Relaxed structures from a DFT study of a free-standing (101) film of 8 cation layers cut from polar orthorhombic (Pca21) Hf0.5Zr0.5O2; polar axis c, Hf and Zr in alternate planes, at -1.5% biaxial strain, with 1 × (OH⁻ added on the positive face and H⁺ added on the negative face) per 36 Å² cell

They can include metastable forms, forms that only their symmetry keeps from distorting, and reference structures, such as a clean host or a free molecule. Many lattices were held, and may come from another functional. Learned potentials proposed many of the starting structures, and made any amorphous part.

A film (2 H, 8 Hf, 33 O and 8 Zr atoms), relaxed in r2SCAN+rVV10:
51
Lattice="4.9631 0 0 0 7.1946 0 0 0 29" pbc="T T F"
H 3.961 1.476 6.98
O 1.735 5.925 7.252
O 4.324 1.059 7.765
O 1.99 2.299 7.964
Zr 1.202 4.272 8.232
Hf 1.24 0.391 8.312
O 4.23 3.964 8.479
O 0.525 6.045 9.487
Zr 3.582 2.251 9.663
O 2.74 0.18 9.788
O 2.174 3.947 9.979
O 0.439 1.458 10.079
Hf 3.713 5.495 10.245
O 4.507 3.877 11.108
Zr 1.334 0.279 11.617
O 2.738 1.96 11.664
O 2.256 5.516 11.847
O 4.488 6.587 11.893
Hf 1.341 3.586 11.974
O 0.432 1.916 12.786
Zr 3.619 5.58 13.549
O 2.227 0.117 13.58
Hf 3.627 1.71 13.726
O 2.702 3.587 13.668
O 0.43 4.609 13.666
O 4.546 0.049 14.602
Zr 1.332 3.693 15.371
O 2.696 5.435 15.441
O 2.26 1.725 15.506
O 4.549 2.683 15.457
Hf 1.32 7.058 15.598
O 0.37 5.357 16.396
Zr 3.627 1.841 17.159
O 0.392 0.795 17.314
O 2.276 3.569 17.266
Hf 3.619 5.171 17.433
O 2.696 7.052 17.365
O 4.615 3.473 18.212
Zr 1.339 7.127 19.03
O 2.658 1.726 19.101
O 2.273 5.167 19.204
O 4.544 6.123 19.16
Hf 1.268 3.359 19.406
O 0.331 1.568 20.058
Hf 3.545 1.468 20.924
O 0.352 4.296 20.938
Zr 3.645 5.268 20.85
O 2.278 7.077 20.936
O 2.813 3.304 21.189
H 0.489 6.962 22.02
O 4.481 6.972 22.006
